Relaxed structures from a DFT study of Ca on Si's site paired with one Si vacancy in CaSi (Cmcm)

They can include metastable forms and reference structures, such as a clean host or a free molecule. Learned potentials proposed many of the starting structures, and made any amorphous part.

A periodic cell (Ca49Si46), relaxed in r2SCAN:
95
Lattice="-9.0873 -10.6957 0 9.0873 -10.6957 0 -9.0873 0 11.703" pbc="T T T"
Si -2.273 -11.459 0.922
Ca -4.504 -9.248 0.948
Ca -0.04 -9.248 0.948
Ca -0.001 -19.921 0.98
Si -4.559 -16.832 1.001
Si 0.016 -16.832 1.001
Ca -2.272 -14.562 0.955
Ca 2.302 -14.597 1.008
Si -6.867 -11.427 0.999
Si 2.323 -11.427 0.999
Si 6.815 -11.43 0.966
Ca 4.545 -9.225 0.98
Si -4.53 -6.088 0.969
Si -0.014 -6.088 0.969
Ca -2.272 -3.864 0.97
Ca 2.242 -3.901 1.008
Si -2.272 -20.673 2.906
Ca -2.272 -17.524 2.943
Si -4.55 -15.32 2.915
Si 0.006 -15.32 2.915
Ca -9.112 -12.171 2.944
Ca -4.518 -12.187 2.921
Ca -0.027 -12.186 2.921
Ca 4.567 -12.171 2.944
Si -6.811 -9.954 2.935
Si -2.272 -10 2.913
Si 2.267 -9.954 2.935
Ca -6.802 -6.841 2.933
Ca -2.272 -6.84 2.915
Ca 2.258 -6.841 2.933
Si -4.53 -4.615 2.926
Si -0.014 -4.615 2.926
Ca -4.518 -19.901 4.878
Si -4.55 -16.768 4.885
Si 0.006 -16.768 4.885
Ca -6.83 -14.551 4.866
Ca -2.272 -14.563 4.856
Si -11.36 -11.391 4.886
Si -6.821 -11.438 4.864
Si -2.272 -11.415 4.893
Si 2.276 -11.438 4.864
Ca -9.114 -9.205 4.878
Ca -4.52 -9.221 4.856
Ca -0.025 -9.221 4.855
Si -4.53 -6.081 4.873
Si -0.014 -6.081 4.873
Ca -6.802 -3.855 4.866
Ca -2.272 -3.857 4.884
Ca -6.845 -17.491 6.792
Ca -2.272 -17.526 6.845
Si -9.101 -15.303 6.831
Si -4.559 -15.255 6.798
Ca -4.543 -12.167 6.82
Ca -0.001 -12.167 6.819
Si -6.765 -9.965 6.801
Si -2.272 -9.962 6.834
Si 2.221 -9.965 6.8
Ca -6.786 -6.796 6.792
Ca -2.272 -6.833 6.829
Si -9.072 -4.56 6.798
Si -4.53 -4.608 6.83
Ca -4.505 -1.449 6.849
Ca -9.127 -12.144 6.851
Si -11.36 -9.934 6.876
Ca -13.854 -9.012 8.623
Ca -8.865 -9.013 8.623
Si -4.56 -16.702 8.747
Si -9.072 -6.007 8.747
Si -9.089 -16.799 8.774
Ca -11.36 -14.611 8.834
Ca -6.832 -14.555 8.763
Ca -2.272 -14.538 8.757
Si -6.841 -11.428 8.773
Si -2.272 -11.424 8.776
Ca -4.55 -9.217 8.779
Ca 0.006 -9.217 8.778
Si -4.543 -6.103 8.774
Ca -6.799 -3.859 8.763
Si -6.79 -0.732 8.772
Ca -11.359 -10.7 9.75
Ca -11.359 -17.55 10.746
Ca -6.799 -17.533 10.739
Si -4.543 -15.289 10.729
Ca -4.55 -12.175 10.724
Si -15.877 -9.964 10.73
Si -6.841 -9.964 10.73
Si -2.272 -9.968 10.727
Ca -11.359 -6.781 10.668
Ca -6.832 -6.837 10.739
Si -9.088 -4.593 10.729
Ca -9.081 -1.48 10.724
Si -9.072 -15.385 10.755
Si -4.56 -4.69 10.755
Ca -13.856 -12.38 10.88
Ca -8.863 -12.38 10.881

A periodic cell (Ca49Si46), relaxed in r2SCAN:
95
Lattice="-9.0873 -10.6957 0 9.0873 -10.6957 0 -9.0873 0 11.703" pbc="T T T"
Ca 0.029 -19.921 0.967
Si -4.642 -16.803 0.97
Si 0.001 -16.8 0.967
Ca -2.288 -14.591 0.997
Ca 2.278 -14.561 0.978
Si -6.833 -11.45 0.984
Si 2.286 -11.446 0.982
Si 6.819 -11.413 0.967
Ca 4.509 -9.208 0.961
Si -4.482 -6.061 0.983
Ca 2.174 -3.909 0.975
Ca -2.187 -3.809 1.013
Si -2.271 -11.54 1.108
Ca 0.087 -9.282 1.115
Ca -4.663 -9.154 1.197
Si -2.268 -20.652 2.893
Ca -2.294 -17.53 2.913
Si -4.559 -15.33 2.926
Si 0.002 -15.344 2.907
Ca -9.092 -12.201 2.937
Ca -4.539 -12.207 2.945
Ca 4.563 -12.178 2.916
Si 2.296 -9.973 2.947
Ca -6.808 -6.815 2.925
Ca -2.245 -6.843 2.927
Si -4.532 -4.581 2.929
Ca -0.023 -12.215 2.96
Si -6.846 -9.985 2.954
Si -2.261 -9.98 2.957
Ca 2.27 -6.827 3.011
Si -0.002 -4.705 2.959
Si 0.001 -16.792 4.84
Ca -2.281 -14.567 4.843
Si -11.355 -11.396 4.832
Ca -6.802 -3.867 4.845
Ca -4.529 -19.919 4.864
Si -4.542 -16.786 4.897
Ca -6.849 -14.578 4.877
Si 2.273 -11.454 4.872
Si -6.821 -11.449 4.89
Si -2.281 -11.417 4.94
Ca -9.098 -9.225 4.867
Ca -4.536 -9.227 4.895
Ca -0.015 -9.226 4.896
Si -4.53 -6.09 4.852
Si -0.001 -6.09 4.929
Ca -2.233 -3.883 4.879
Si -9.073 -4.593 6.722
Ca -6.822 -17.505 6.832
Si -4.541 -15.293 6.824
Ca -9.11 -12.194 6.817
Ca -4.54 -12.181 6.839
Ca -0.004 -12.173 6.846
Si -11.358 -9.958 6.817
Si -6.796 -9.976 6.818
Si 2.245 -9.964 6.787
Ca -6.809 -6.81 6.792
Ca -2.271 -6.832 6.842
Si -4.533 -4.639 6.813
Ca -4.518 -1.499 6.801
Ca -2.255 -17.526 6.852
Si -9.085 -15.358 6.878
Si -2.277 -9.945 6.854
Ca -13.767 -9.157 8.564
Ca -2.238 -14.49 8.716
Si -11.358 -11.525 8.657
Ca -8.983 -9.164 8.651
Si -9.069 -5.971 8.685
Ca -6.802 -3.832 8.733
Si -9.081 -16.792 8.821
Si -4.512 -16.764 8.784
Ca -11.365 -14.587 8.772
Ca -6.813 -14.566 8.79
Si -6.8 -11.455 8.774
Si -2.277 -11.387 8.783
Ca -4.568 -9.214 8.792
Ca 0.028 -9.215 8.79
Si -4.567 -6.098 8.776
Si -6.822 -0.717 8.759
Si -9.032 -4.459 10.573
Ca -11.38 -17.528 10.74
Ca -6.75 -17.541 10.743
Si -9.078 -15.33 10.745
Si -4.526 -15.275 10.732
Ca -13.653 -12.251 10.734
Ca -9.098 -12.222 10.723
Ca -4.533 -12.174 10.729
Si -15.772 -9.968 10.736
Si -6.866 -9.98 10.723
Si -2.264 -9.943 10.734
Ca -11.491 -9.639 10.738
Ca -6.933 -6.815 10.678
Si -4.557 -4.635 10.729
Ca -9.073 -1.461 10.691
Ca -11.186 -6.428 10.752

A periodic cell (Ca49Si46), relaxed in r2SCAN:
95
Lattice="-9.0873 -10.6957 0 9.0873 -10.6957 0 -9.0873 0 11.703" pbc="T T T"
Si -4.556 -16.791 0.944
Ca 0.024 -19.911 0.958
Si 0.016 -16.806 0.971
Ca -2.249 -14.58 0.978
Si 2.308 -11.472 0.983
Si -6.83 -11.438 0.97
Si 6.81 -11.424 0.973
Ca 4.521 -9.213 0.968
Si -0.049 -6.081 0.963
Ca 2.252 -3.864 0.958
Ca 2.279 -14.576 1.055
Si -2.249 -11.51 1.087
Ca -4.655 -9.14 1.144
Si -4.579 -5.968 1.11
Ca -2.277 -3.804 1.131
Ca 0.145 -9.185 1.176
Si -2.272 -20.649 2.897
Ca -2.271 -17.528 2.901
Si -4.548 -15.331 2.869
Si 0.006 -15.343 2.935
Ca -9.092 -12.172 2.919
Ca -4.515 -12.186 2.923
Ca 4.553 -12.177 2.947
Si -6.84 -9.982 2.943
Si -2.266 -9.967 2.946
Ca -2.311 -6.837 2.904
Ca 2.268 -6.816 2.908
Si -0.008 -4.607 2.936
Ca -0.01 -12.2 2.951
Si 2.315 -9.987 2.957
Ca -6.805 -6.816 2.968
Si -4.554 -4.588 3.058
Si -4.55 -16.764 4.805
Ca -6.825 -14.564 4.834
Ca -2.271 -14.564 4.83
Si -11.35 -11.405 4.829
Ca -4.529 -19.915 4.871
Si -0.01 -16.798 4.894
Si -6.81 -11.457 4.863
Si 2.277 -11.457 4.888
Si -2.263 -11.405 4.922
Ca -9.093 -9.221 4.862
Ca -4.528 -9.22 4.881
Ca -0.006 -9.222 4.889
Si -4.55 -6.068 4.947
Si -0.01 -6.102 4.858
Ca -6.825 -3.868 4.918
Ca -2.271 -3.868 4.921
Si -4.555 -15.283 6.694
Ca -6.805 -17.511 6.784
Ca -2.311 -17.533 6.848
Si -9.081 -15.343 6.817
Ca -9.097 -12.2 6.801
Ca -4.534 -12.176 6.805
Ca -0.005 -12.172 6.833
Si -11.353 -9.967 6.806
Si -6.772 -9.987 6.795
Si 2.247 -9.982 6.808
Ca -6.819 -6.816 6.844
Si -9.095 -4.607 6.816
Ca -4.515 -1.491 6.829
Si -2.272 -9.953 6.855
Ca -2.271 -6.832 6.851
Si -4.548 -4.635 6.882
Si -4.58 -16.664 8.641
Ca -2.277 -14.5 8.621
Ca -8.942 -9.185 8.575
Ca -13.743 -9.14 8.608
Ca -6.808 -14.576 8.697
Si -11.336 -11.51 8.664
Si -9.071 -16.806 8.781
Ca -11.337 -14.58 8.774
Si -6.78 -11.472 8.768
Si -2.278 -11.424 8.779
Ca -4.566 -9.213 8.783
Ca 0.024 -9.215 8.794
Si -9.136 -6.081 8.789
Si -4.556 -6.095 8.808
Ca -6.834 -3.863 8.794
Si -6.83 -0.743 8.782
Ca -11.35 -17.532 10.728
Ca -6.672 -17.485 10.728
Si -9.003 -15.331 10.728
Ca -13.612 -12.189 10.727
Ca -9.046 -12.249 10.727
Ca -4.533 -12.142 10.727
Si -15.841 -9.96 10.728
Si -6.897 -9.993 10.727
Si -2.282 -9.963 10.727
Ca -11.259 -9.586 10.727
Ca -6.878 -6.856 10.727
Ca -11.643 -6.306 10.727
Si -9.164 -4.579 10.727
Si -4.551 -4.62 10.728
Ca -9.115 -1.492 10.727

A periodic cell (Ca49Si46), relaxed in r2SCAN:
95
Lattice="-9.0873 -10.6957 0 9.0873 -10.6957 0 -9.0873 0 11.703" pbc="T T T"
Ca 0.014 -19.912 0.935
Si -6.822 -11.447 0.919
Si -4.544 -16.786 0.976
Si 0.01 -16.799 0.975
Ca -2.265 -14.587 0.997
Ca 2.256 -14.553 1.008
Si 6.802 -11.403 0.964
Ca 4.49 -9.211 0.985
Si -4.557 -6.021 0.998
Si 0.005 -6.04 0.99
Ca 2.291 -3.865 0.97
Ca -2.277 -3.803 1.016
Si -2.247 -11.507 1.088
Si 2.284 -11.426 1.07
Ca -4.606 -9.17 1.064
Ca 0.163 -9.152 1.214
Si -2.265 -20.638 2.892
Ca -2.268 -17.527 2.93
Si -4.535 -15.329 2.93
Si -0.002 -15.332 2.933
Ca -9.09 -12.166 2.884
Ca -4.507 -12.191 2.906
Ca 4.556 -12.163 2.949
Si -6.821 -9.993 2.85
Si -2.254 -9.962 2.944
Ca -6.816 -6.819 2.934
Ca -2.273 -6.832 2.881
Ca 2.291 -6.809 2.944
Si -4.551 -4.561 2.95
Si 0.002 -4.576 2.941
Ca -0.014 -12.195 2.977
Si 2.307 -9.999 3.033
Si -11.34 -11.383 4.831
Si -6.801 -11.437 4.763
Ca -9.05 -9.22 4.842
Ca -4.545 -9.215 4.848
Ca -4.514 -19.915 4.901
Si -4.536 -16.785 4.895
Si 0 -16.783 4.889
Ca -6.81 -14.56 4.851
Ca -2.27 -14.565 4.869
Si 2.279 -11.457 4.936
Si -2.273 -11.401 4.922
Ca -0.01 -9.223 4.916
Si -4.537 -6.078 4.85
Si 0.004 -6.096 4.851
Ca -6.816 -3.872 4.893
Ca -2.265 -3.862 4.888
Ca -9.071 -12.2 6.696
Si -6.756 -10.035 6.685
Ca -6.82 -17.525 6.801
Si -9.074 -15.329 6.812
Si -4.563 -15.255 6.803
Ca -4.558 -12.164 6.753
Si -11.312 -9.957 6.843
Si 2.255 -9.982 6.833
Ca -6.796 -6.829 6.778
Ca -2.275 -6.837 6.82
Si -9.088 -4.602 6.826
Si -4.537 -4.648 6.827
Ca -4.49 -1.502 6.827
Ca -2.259 -17.546 6.882
Ca -0.029 -12.182 6.853
Si -2.281 -9.947 6.857
Si -11.253 -11.609 8.611
Ca -13.739 -9.156 8.634
Ca -8.771 -9.245 8.566
Ca -11.331 -14.6 8.75
Ca -2.302 -14.494 8.737
Si -9.072 -16.795 8.775
Si -4.556 -16.72 8.755
Ca -6.832 -14.631 8.759
Si -2.366 -11.414 8.786
Ca -4.661 -9.261 8.774
Ca 0.003 -9.218 8.786
Si -9.076 -6.087 8.775
Si -4.548 -6.118 8.779
Ca -6.798 -3.876 8.77
Si -6.827 -0.757 8.77
Ca -11.165 -9.684 10.634
Ca -11.366 -17.535 10.724
Ca -6.771 -17.546 10.735
Si -9.073 -15.327 10.729
Si -4.59 -15.229 10.725
Ca -13.591 -12.213 10.709
Si -15.837 -9.985 10.699
Si -2.299 -9.941 10.722
Ca -11.392 -6.458 10.737
Si -9.065 -4.58 10.718
Si -4.54 -4.639 10.72
Ca -9.109 -1.48 10.708
Ca -9.046 -12.254 10.82
Ca -4.587 -12.146 10.794
Si -6.927 -10.016 10.832
Ca -6.854 -6.867 10.757

A periodic cell (Ca49Si46), relaxed in r2SCAN:
95
Lattice="-9.0873 -10.6957 0 9.0873 -10.6957 0 -9.0873 0 11.703" pbc="T T T"
Ca -0.002 -19.915 0.952
Si -4.561 -16.826 0.973
Si 0.005 -16.793 0.963
Ca -2.264 -14.592 0.988
Ca 2.267 -14.537 1.008
Si -6.839 -11.445 0.959
Si 6.801 -11.427 0.964
Ca 4.522 -9.241 1.041
Si -4.543 -6.056 0.983
Si 0.018 -6.051 1.009
Ca 2.288 -3.858 0.993
Ca -2.278 -3.816 1.01
Si -2.268 -11.571 1.11
Si 2.301 -11.406 1.07
Ca -4.67 -9.168 1.128
Ca 0.173 -9.18 1.165
Si -2.27 -20.662 2.902
Ca -2.271 -17.534 2.93
Si -4.546 -15.35 2.929
Si 0.002 -15.351 2.93
Ca -9.102 -12.177 2.905
Ca -4.526 -12.207 2.926
Ca 0.016 -12.201 2.946
Ca 4.534 -12.188 2.944
Si -6.85 -9.983 2.9
Si -2.256 -9.971 2.923
Ca -6.823 -6.816 2.93
Ca -2.262 -6.845 2.891
Si -4.54 -4.603 2.948
Si 2.308 -10.004 3.027
Ca 2.28 -6.825 2.962
Si 0.007 -4.572 2.952
Si -11.356 -11.405 4.844
Si -6.816 -11.436 4.808
Ca -9.093 -9.229 4.85
Ca -4.529 -19.928 4.896
Si -4.536 -16.804 4.892
Si -0.002 -16.793 4.892
Ca -6.812 -14.566 4.881
Ca -2.27 -14.565 4.855
Si -2.268 -11.405 4.908
Si 2.271 -11.436 4.944
Ca -4.529 -9.232 4.855
Ca -0.006 -9.229 4.902
Si -4.536 -6.108 4.859
Si -0.002 -6.097 4.859
Ca -6.812 -3.871 4.87
Ca -2.27 -3.869 4.896
Si -6.779 -10.004 6.724
Ca -6.823 -17.511 6.821
Si -9.085 -15.351 6.821
Si -4.54 -15.298 6.804
Ca -9.071 -12.201 6.805
Ca -4.553 -12.188 6.807
Ca -0.015 -12.177 6.846
Si -11.343 -9.971 6.829
Si -2.271 -9.967 6.849
Ca -6.807 -6.825 6.79
Ca -2.271 -6.838 6.821
Si -4.546 -4.655 6.822
Si -9.08 -4.572 6.799
Ca -4.526 -1.512 6.825
Ca -2.262 -17.541 6.86
Si 2.237 -9.982 6.852
Si -11.356 -11.572 8.641
Ca -13.757 -9.168 8.623
Ca -8.914 -9.18 8.586
Ca -6.82 -14.537 8.744
Ca -2.278 -14.511 8.741
Si -6.786 -11.405 8.681
Ca -4.565 -9.241 8.71
Si -9.069 -6.051 8.742
Si -9.083 -16.793 8.789
Si -4.543 -16.751 8.768
Ca -11.351 -14.593 8.763
Si -2.286 -11.427 8.788
Ca -0.002 -9.219 8.8
Si -4.561 -6.13 8.779
Ca -6.799 -3.858 8.759
Si -6.839 -0.75 8.792
Ca -11.375 -17.546 10.727
Ca -6.778 -17.531 10.727
Si -9.075 -15.311 10.727
Si -4.559 -15.266 10.727
Ca -13.632 -12.24 10.727
Ca -8.953 -12.143 10.727
Ca -4.645 -12.127 10.727
Si -15.835 -9.981 10.727
Si -2.338 -9.958 10.727
Ca -11.356 -9.708 10.726
Ca -6.874 -6.789 10.727
Ca -11.322 -6.498 10.727
Si -4.554 -4.66 10.727
Si -9.05 -4.576 10.727
Ca -9.099 -1.484 10.727

A periodic cell (Ca49Si46), relaxed in r2SCAN:
95
Lattice="-9.0873 -10.6957 0 9.0873 -10.6957 0 -9.0873 0 11.703" pbc="T T T"
Si -4.549 -16.792 0.93
Ca 0.026 -19.91 0.959
Si 0.024 -16.794 0.975
Ca -2.265 -14.587 0.979
Ca 2.26 -14.528 1.018
Si -6.829 -11.455 0.977
Si 2.279 -11.413 0.992
Si 6.822 -11.387 0.969
Ca 4.517 -9.215 0.96
Si -0.03 -6.069 0.967
Ca 2.271 -3.87 0.961
Ca -2.305 -3.794 1.035
Si -2.272 -11.526 1.094
Ca -4.646 -9.164 1.101
Si -4.561 -5.972 1.067
Ca 0.138 -9.157 1.187
Si -2.265 -20.641 2.897
Ca -2.271 -17.527 2.909
Si -4.545 -15.358 2.873
Si -0.009 -15.335 2.938
Ca -9.09 -12.181 2.912
Ca -4.519 -12.195 2.934
Ca 4.549 -12.173 2.905
Si -6.834 -9.976 2.933
Si -2.271 -9.958 2.934
Ca -2.287 -6.831 2.899
Ca 2.279 -6.809 2.919
Si -0.001 -4.597 2.928
Ca -0.025 -12.195 2.95
Si 2.299 -9.965 2.964
Ca -6.82 -6.811 2.959
Si -4.556 -4.593 3.029
Si -4.541 -16.786 4.822
Si -11.349 -11.417 4.811
Ca -4.527 -19.922 4.855
Si -0.012 -16.786 4.899
Ca -6.78 -14.578 4.874
Ca -2.309 -14.579 4.872
Si 2.272 -11.454 4.879
Si -6.809 -11.449 4.861
Si -2.274 -11.396 4.919
Ca -9.094 -9.227 4.856
Ca -4.531 -9.225 4.884
Ca -0.013 -9.223 4.887
Si -4.543 -6.097 4.911
Si 0 -6.091 4.854
Ca -6.828 -3.867 4.906
Ca -2.261 -3.871 4.908
Ca -6.812 -17.522 6.741
Ca -2.297 -17.538 6.825
Si -4.54 -15.401 6.792
Si -9.07 -15.331 6.825
Ca -9.09 -12.208 6.806
Ca -4.537 -12.201 6.814
Ca -0.019 -12.178 6.835
Si -11.369 -9.98 6.794
Si -6.783 -9.985 6.796
Si 2.249 -9.973 6.804
Ca -6.822 -6.815 6.826
Ca -2.248 -6.835 6.838
Si -9.097 -4.581 6.822
Si -4.544 -4.649 6.844
Ca -4.52 -1.52 6.791
Si -2.275 -9.957 6.858
Si -11.359 -11.541 8.643
Ca -13.716 -9.282 8.635
Ca -8.967 -9.155 8.554
Ca -2.356 -14.505 8.738
Si -8.988 -16.803 8.781
Ca -11.342 -14.591 8.754
Ca -6.717 -14.604 8.776
Si -6.796 -11.451 8.767
Si -2.274 -11.414 8.785
Ca -4.571 -9.226 8.784
Ca 0.036 -9.209 8.79
Si -9.148 -6.061 8.768
Si -4.544 -6.105 8.784
Ca -6.82 -3.865 8.773
Si -6.829 -0.751 8.769
Ca -11.337 -17.529 10.714
Si -9.072 -15.331 10.725
Ca -9.064 -12.252 10.719
Ca -13.619 -12.222 10.73
Si -15.851 -9.98 10.731
Si -6.945 -9.968 10.718
Si -2.278 -9.943 10.72
Ca -11.225 -9.64 10.716
Ca -6.88 -6.846 10.711
Ca -11.53 -6.428 10.703
Si -9.104 -4.579 10.722
Si -4.552 -4.634 10.709
Ca -9.097 -1.479 10.725
Ca -6.697 -17.511 10.776
Ca -4.557 -12.157 10.763
Si -4.598 -15.155 10.882

A periodic cell (Ca49Si46), relaxed in r2SCAN:
95
Lattice="-9.0873 -10.6957 0 9.0873 -10.6957 0 -9.0873 0 11.703" pbc="T T T"
Ca 0.014 -19.919 0.936
Si -6.816 -11.423 0.911
Si -4.551 -16.791 0.969
Si -0.002 -16.808 0.981
Ca -2.274 -14.557 0.989
Ca 2.253 -14.558 0.98
Si -2.252 -11.41 1.037
Si 6.819 -11.419 0.969
Ca -4.567 -9.188 1.025
Ca 4.509 -9.221 0.985
Si 0.006 -6.066 0.984
Si -4.548 -6.043 1.002
Ca 2.288 -3.856 0.98
Ca -2.267 -3.814 1.018
Si 2.288 -11.42 1.055
Ca 0.114 -9.173 1.2
Si -2.271 -20.651 2.889
Ca -2.274 -17.52 2.923
Si -4.539 -15.333 2.926
Si -0.009 -15.319 2.918
Ca -9.056 -12.168 2.912
Ca -4.544 -12.165 2.932
Ca 4.556 -12.164 2.944
Si -6.823 -9.983 2.853
Ca -6.817 -6.824 2.919
Ca -2.279 -6.835 2.896
Ca 2.287 -6.81 2.949
Si -4.55 -4.562 2.939
Si 0.005 -4.604 2.938
Ca -0.037 -12.186 2.957
Si -2.278 -9.966 2.974
Si 2.299 -9.969 3.001
Si -11.351 -11.396 4.843
Si -6.837 -11.355 4.83
Ca -9.087 -9.214 4.759
Ca -4.593 -9.222 4.846
Si -4.544 -6.082 4.844
Ca -4.501 -19.913 4.892
Si -4.532 -16.78 4.899
Si 0 -16.788 4.879
Ca -2.28 -14.559 4.878
Ca -6.813 -14.539 4.851
Si -2.291 -11.421 4.936
Si 2.264 -11.444 4.899
Ca -0.033 -9.222 4.912
Si -0.002 -6.104 4.861
Ca -2.258 -3.856 4.897
Ca -6.825 -3.842 4.855
Ca -6.817 -17.511 6.81
Si -9.08 -15.353 6.815
Si -4.552 -15.267 6.808
Ca -9.029 -12.226 6.791
Ca -0.024 -12.182 6.839
Ca -4.649 -12.132 6.837
Si 2.247 -9.974 6.81
Ca -2.299 -6.853 6.819
Ca -6.786 -6.654 6.775
Si -9.089 -4.6 6.819
Si -4.536 -4.639 6.816
Ca -4.522 -1.511 6.793
Ca -2.236 -17.566 6.879
Si -11.232 -9.973 6.857
Si -2.354 -9.961 6.862
Ca -8.554 -9.231 8.372
Si -11.35 -11.677 8.58
Ca -13.738 -9.174 8.627
Ca -11.348 -14.629 8.746
Ca -2.285 -14.516 8.736
Si -6.829 -0.748 8.75
Si -9.086 -16.817 8.771
Si -4.54 -16.745 8.752
Ca -6.827 -14.573 8.795
Si -2.287 -11.428 8.788
Ca -4.609 -9.243 8.843
Ca -0.011 -9.226 8.774
Si -9.069 -6.099 8.772
Si -4.558 -6.104 8.787
Ca -6.8 -3.848 8.784
Si -6.766 -11.524 8.9
Ca -11.025 -9.659 10.447
Ca -11.371 -17.536 10.732
Ca -6.778 -17.544 10.725
Si -9.09 -15.366 10.733
Si -4.577 -15.286 10.737
Ca -9.031 -12.292 10.74
Ca -13.585 -12.181 10.699
Si -15.86 -9.979 10.678
Si -2.302 -9.963 10.729
Ca -6.857 -6.86 10.735
Ca -11.383 -6.479 10.743
Si -9.064 -4.585 10.725
Si -4.547 -4.62 10.732
Ca -9.092 -1.481 10.707
Ca -4.568 -12.199 10.759
Si -6.951 -10.021 10.79

A periodic cell (Ca49Si46), relaxed in r2SCAN:
95
Lattice="-9.0873 -10.6957 0 9.0873 -10.6957 0 -9.0873 0 11.703" pbc="T T T"
Si 2.267 -11.423 0.906
Ca 4.524 -9.222 0.932
Ca 0.028 -19.916 0.98
Si -4.547 -16.808 0.976
Si 0.001 -16.79 0.964
Ca -2.276 -14.556 0.984
Ca 2.25 -14.551 0.976
Si -2.299 -11.407 1.03
Si 6.806 -11.418 0.964
Ca 0.016 -9.188 1.018
Si -4.556 -6.066 0.979
Si -0.001 -6.043 0.998
Ca 2.284 -3.861 0.975
Ca -2.283 -3.813 1.014
Si -6.838 -11.419 1.05
Ca -4.665 -9.172 1.197
Si 2.274 -9.984 2.848
Si -2.28 -20.65 2.886
Ca -2.276 -17.519 2.918
Si -4.54 -15.318 2.913
Si -0.011 -15.333 2.922
Ca -9.106 -12.163 2.94
Ca -0.006 -12.165 2.926
Ca 4.507 -12.168 2.906
Ca -6.838 -6.809 2.945
Ca -2.27 -6.835 2.892
Ca 2.267 -6.823 2.914
Si -4.554 -4.605 2.934
Si -0.001 -4.561 2.933
Ca -4.513 -12.185 2.951
Si -6.85 -9.968 2.997
Si -2.272 -9.965 2.969
Ca -4.553 -19.909 4.755
Ca -6.811 -14.537 4.85
Si -11.374 -11.394 4.84
Si 2.288 -11.359 4.822
Ca 0.046 -9.222 4.843
Si -0.007 -6.08 4.839
Ca -6.824 -3.843 4.846
Si -4.55 -16.787 4.873
Si -0.019 -16.78 4.895
Ca -2.269 -14.559 4.873
Si -6.814 -11.443 4.895
Si -2.258 -11.42 4.93
Ca -9.136 -9.217 4.888
Ca -4.516 -9.222 4.908
Si -4.548 -6.105 4.857
Ca -2.292 -3.855 4.893
Ca -6.852 -17.346 6.77
Si -9.102 -15.333 6.811
Si -4.547 -15.295 6.815
Ca -9.114 -12.206 6.788
Ca -4.526 -12.182 6.834
Ca 0.101 -12.133 6.832
Si -6.797 -9.974 6.806
Ca -2.25 -6.852 6.814
Ca -6.82 -6.815 6.806
Si -4.557 -4.657 6.81
Si -9.085 -4.571 6.804
Ca -4.609 -1.532 6.787
Ca -2.315 -17.566 6.874
Si -11.495 -9.972 6.853
Si -2.195 -9.961 6.857
Ca -14.181 -9.231 8.36
Si -11.373 -11.678 8.575
Ca -8.987 -9.174 8.623
Ca -11.377 -14.629 8.741
Ca -2.265 -14.515 8.731
Si -6.808 -11.443 8.745
Si -9.097 -6.049 8.747
Si -9.079 -16.797 8.783
Si -4.567 -16.793 8.769
Ca -6.837 -14.543 8.78
Si -2.263 -11.427 8.783
Ca -4.538 -9.225 8.769
Ca 0.061 -9.242 8.837
Si -4.55 -6.122 8.767
Ca -6.81 -3.878 8.791
Si -6.871 -0.833 8.898
Ca -11.709 -9.658 10.438
Ca -6.78 -17.555 10.729
Ca -11.352 -17.536 10.727
Si -9.09 -15.313 10.727
Si -4.573 -15.28 10.72
Ca -13.694 -12.293 10.736
Ca -9.14 -12.179 10.694
Ca -4.545 -12.177 10.702
Si -6.862 -9.979 10.673
Si -2.247 -9.963 10.724
Ca -6.859 -6.847 10.72
Ca -11.341 -6.478 10.739
Si -4.547 -4.67 10.729
Si -9.06 -4.59 10.732
Si -15.771 -10.02 10.784
Ca -9.069 -1.503 10.754
